Relaxed structures: Pm-3n Nb3Ge(110) on Fm-3m Au(110)

1 cell of Nb3Ge(110) on 3 of Au(110), with [001] along [1-1-2]; the film is strained by −1.9% and −1.9% in the plane and +1.7% along its normal. The learned potential PET-MAD placed the film on the substrate, for up to three pairs of terminations. DFT then relaxed up to 6 Å on each side of the interface, with the rest of the substrate held and the rest of the film rigid, and the same atoms of each slab alone.

The interface (24 Au, 8 Ge and 24 Nb atoms), relaxed in r2SCAN+rVV10:
56
Lattice="2.9074 4.1116 0 -5.8147 4.1116 0 0 0 38.4" pbc="T T F"
Au -1.448 2.052 6.683
Au -4.355 6.164 6.683
Au -1.448 6.164 6.683
Au -5.81 4.108 7.942
Au -2.903 4.108 7.942
Au 0.004 4.108 7.942
Au -1.45 2.054 9.526
Au -4.357 6.166 9.526
Au -1.45 6.166 9.526
Au -5.813 4.112 10.94
Au -2.906 4.112 10.94
Au 0.001 4.112 10.94
Au -1.45 2.029 12.398
Au 1.442 2.062 12.389
Au -1.454 6.157 12.398
Au -2.921 4.082 13.803
Au -0.037 4.092 13.877
Au -2.885 8.196 13.861
Au -1.438 1.947 15.299
Au 1.438 2.132 15.293
Au -1.503 6.089 15.337
Au -2.9 3.972 16.623
Au -5.638 4.165 16.842
Au -0.108 4.199 16.982
Nb -1.374 1.953 18.141
Nb -4.098 6.289 18.086
Nb -1.149 6.708 18.939
Nb -2.362 4.422 19.28
Nb 0.276 0.803 19.902
Nb 0.413 3.852 19.854
Ge -1.813 2.312 20.933
Ge -3.303 6.436 20.899
Nb -4.002 3.872 21.797
Nb -1.063 4.903 21.811
Nb 0.382 2.344 22.713
Nb 1.847 4.414 22.71
Nb -2.517 2.862 23.614
Nb -2.529 5.952 23.619
Ge -4.703 4.406 24.552
Ge -0.343 4.407 24.551
Nb -1.075 1.844 25.485
Nb 1.843 2.862 25.485
Nb -2.52 4.41 26.396
Nb -1.071 6.467 26.396
Nb 0.388 0.808 27.317
Nb 0.376 3.899 27.319
Ge -1.785 2.344 28.22
Ge -3.267 6.475 28.22
Nb -3.906 3.845 29.158
Nb -1.146 4.974 29.159
Nb 0.385 2.357 30.071
Nb 1.835 4.415 30.066
Nb -2.426 2.807 31.072
Nb -2.619 6.025 31.073
Ge -4.667 4.387 31.687
Ge -0.38 4.444 31.69

The strained slab of Pm-3n Nb3Ge(110) alone (8 Ge and 24 Nb atoms), relaxed in r2SCAN+rVV10:
32
Lattice="2.9074 4.1116 0 -5.8147 4.1116 0 0 0 26.88" pbc="T T F"
Nb -1.291 1.875 6.723
Nb -3.826 6.751 6.722
Nb -2.559 4.313 7.641
Nb -1.104 6.367 7.639
Nb 0.331 0.726 8.27
Nb 0.367 3.786 8.271
Ge -1.818 2.247 9.4
Ge -3.298 6.378 9.401
Nb -4.013 3.799 10.304
Nb -1.104 4.826 10.304
Nb 0.35 2.256 11.176
Nb 1.802 4.313 11.177
Nb -2.552 2.767 12.092
Nb -2.564 5.857 12.097
Ge -4.738 4.311 13.029
Ge -0.378 4.312 13.028
Nb -1.11 1.749 13.963
Nb 1.808 2.767 13.963
Nb -2.555 4.315 14.874
Nb -1.106 6.372 14.874
Nb 0.353 0.714 15.795
Nb 0.341 3.804 15.797
Ge -1.82 2.249 16.698
Ge -3.302 6.381 16.697
Nb -3.941 3.751 17.636
Nb -1.181 4.879 17.637
Nb 0.35 2.263 18.549
Nb 1.8 4.32 18.544
Nb -2.461 2.712 19.55
Nb -2.654 5.93 19.551
Ge -4.702 4.292 20.165
Ge -0.415 4.35 20.168

The interface (24 Au, 8 Ge and 24 Nb atoms), relaxed in r2SCAN+rVV10:
56
Lattice="2.9074 4.1116 0 -5.8147 4.1116 0 0 0 40.32" pbc="T T F"
Au -1.448 2.052 7.32
Au -4.355 6.164 7.32
Au -1.448 6.164 7.32
Au -5.81 4.108 8.579
Au -2.903 4.108 8.579
Au 0.004 4.108 8.579
Au -1.45 2.054 10.163
Au -4.357 6.166 10.163
Au -1.45 6.166 10.163
Au -5.813 4.112 11.577
Au -2.906 4.112 11.577
Au 0.001 4.112 11.577
Au -1.489 2.084 12.995
Au -4.357 6.168 13.039
Au -1.451 6.15 13.104
Au -5.804 4.111 14.371
Au -0.061 4.128 14.526
Au -2.97 4.145 14.641
Au -1.491 2.063 15.777
Au 1.447 2.153 15.965
Au -1.466 6.06 16.229
Au -0.125 0.135 17.077
Au -2.425 3.673 17.674
Au 0.149 4.817 18.341
Ge -4.256 4.894 18.817
Nb -0.619 2.266 19.293
Nb -3.297 7.219 19.466
Nb -3.462 2.718 20.391
Nb -2.01 4.784 20.392
Nb 0.909 4.225 21.166
Nb 0.797 1.205 21.291
Ge -1.308 2.727 22.205
Ge -2.756 6.819 22.207
Nb -3.451 4.239 23.104
Nb -0.543 5.279 23.1
Nb -0.593 0.658 24.007
Nb 0.867 2.735 24.011
Nb -2.048 3.242 24.928
Nb -2.06 6.332 24.933
Ge -4.234 4.787 25.865
Ge 0.126 4.787 25.864
Nb -0.606 2.224 26.798
Nb -3.503 7.354 26.799
Nb -3.51 2.733 27.693
Nb -2.054 4.79 27.693
Nb 0.854 4.269 28.626
Nb -4.939 5.285 28.648
Ge -1.334 2.735 29.498
Ge -2.794 6.851 29.486
Nb -0.666 5.347 30.438
Nb -3.461 4.244 30.598
Nb -0.629 0.687 31.325
Nb 0.842 2.756 31.335
Nb -2.112 6.379 32.217
Nb -1.877 3.124 32.297
Ge 0.06 4.84 32.984

The strained slab of Pm-3n Nb3Ge(110) alone (8 Ge and 24 Nb atoms), relaxed in r2SCAN+rVV10:
32
Lattice="2.9074 4.1116 0 -5.8147 4.1116 0 0 0 28" pbc="T T F"
Ge -4.22 4.772 6.826
Nb -3.255 7.172 7.557
Nb -0.601 2.21 7.652
Nb -3.484 2.714 8.54
Nb -2.036 4.762 8.544
Nb 0.905 4.229 9.237
Nb 0.83 1.198 9.394
Ge -2.766 6.826 10.333
Ge -1.311 2.712 10.353
Nb -3.484 4.248 11.273
Nb -0.562 5.268 11.26
Nb -0.586 0.652 12.142
Nb 0.873 2.716 12.143
Nb -2.035 3.225 13.064
Nb -2.047 6.315 13.068
Ge -4.221 4.77 14.001
Ge 0.139 4.77 14
Nb -0.593 2.207 14.934
Nb -3.49 7.337 14.934
Nb -3.498 2.716 15.828
Nb -2.041 4.773 15.828
Nb 0.867 4.251 16.761
Nb -4.926 5.268 16.784
Ge -1.321 2.717 17.633
Ge -2.781 6.834 17.622
Nb -0.653 5.33 18.573
Nb -3.448 4.226 18.734
Nb -0.616 0.67 19.461
Nb 0.855 2.739 19.471
Nb -1.864 3.107 20.433
Nb -2.099 6.361 20.352
Ge 0.072 4.823 21.12
